Relaxed crystal structures

Li2VO3 (Cc), relaxed in r2SCAN+U:
{"group": "Cc", "cell": {"a": 5.141, "b": 8.462, "c": 5.034, "beta": 112.88}, "sites": [["V", "4a", 0.015, 0.0863, 0.265], ["Li", "4a", 0.0068, 0.4202, 0.2427], ["Li", "4a", 0.0012, 0.7439, 0.2459], ["O", "4a", 0.2375, 0.2441, 0.4813], ["O", "4a", 0.7835, 0.0679, 0.4916], ["O", "4a", 0.2276, 0.0762, 0.0079]]}

Li5V3O8 (C2/m), relaxed in r2SCAN+U:
{"group": "C2/m", "cell": {"a": 9.9, "b": 5.787, "c": 5.031, "beta": 108.75}, "sites": [["Li", "2a", 0, 0, 0], ["Li", "4h", 0, 0.2336, 0.5], ["Li", "4i", 0.2451, 0, 0.4975], ["V", "2b", 0, 0.5, 0], ["V", "4e", 0.25, 0.25, 0], ["O", "4i", 0.1343, 0, 0.769], ["O", "4i", 0.3684, 0, 0.2385], ["O", "8j", 0.1285, 0.2591, 0.2219]]}

Li2VO3 (C2/c), relaxed in r2SCAN+U:
{"group": "C2/c", "cell": {"a": 4.908, "b": 8.801, "c": 9.715, "beta": 101.99}, "sites": [["Li", "8f", 0.2415, 0.0784, -0.0042], ["Li", "4d", 0.25, 0.25, 0.5], ["Li", "4e", 0, 0.0848, 0.25], ["V", "4e", 0, 0.4241, 0.25], ["V", "4e", 0, 0.7428, 0.25], ["O", "8f", 0.1488, 0.2612, 0.1376], ["O", "8f", 0.1092, 0.5836, 0.1352], ["O", "8f", 0.148, 0.9074, 0.135]]}

Li2VO3 (C2/m), relaxed in r2SCANh:
{"group": "C2/m", "cell": {"a": 4.898, "b": 8.735, "c": 4.969, "beta": 107.59}, "sites": [["V", "4g", 0, 0.1606, 0], ["Li", "2b", 0, 0.5, 0], ["Li", "2c", 0, 0, 0.5], ["Li", "4h", 0, 0.6596, 0.5], ["O", "4i", 0.2261, 0, 0.2331], ["O", "8j", 0.2634, 0.3235, 0.2249]]}

Li2VO3 (C2/c), relaxed in r2SCAN+U:
{"group": "C2/c", "cell": {"a": 8.96, "b": 5.763, "c": 5.288, "beta": 118.42}, "sites": [["Li", "8f", 0.1695, 0.0837, 0.072], ["V", "4e", 0, 0.3997, 0.25], ["O", "4e", 0, 0.1043, 0.25], ["O", "8f", 0.1517, 0.4341, 0.0737]]}

Li2VO3 (C2/m), relaxed in r2SCAN+U:
{"group": "C2/m", "cell": {"a": 12.447, "b": 2.89, "c": 5.885, "beta": 104.33}, "sites": [["Li", "2a", 0, 0, 0], ["Li", "2c", 0, 0, 0.5], ["Li", "4i", 0.3352, 0, 0.1602], ["V", "4i", 0.3445, 0, 0.6792], ["O", "4i", 0.4875, 0, 0.74], ["O", "4i", 0.1738, 0, 0.566], ["O", "4i", 0.168, 0, 0.1051]]}
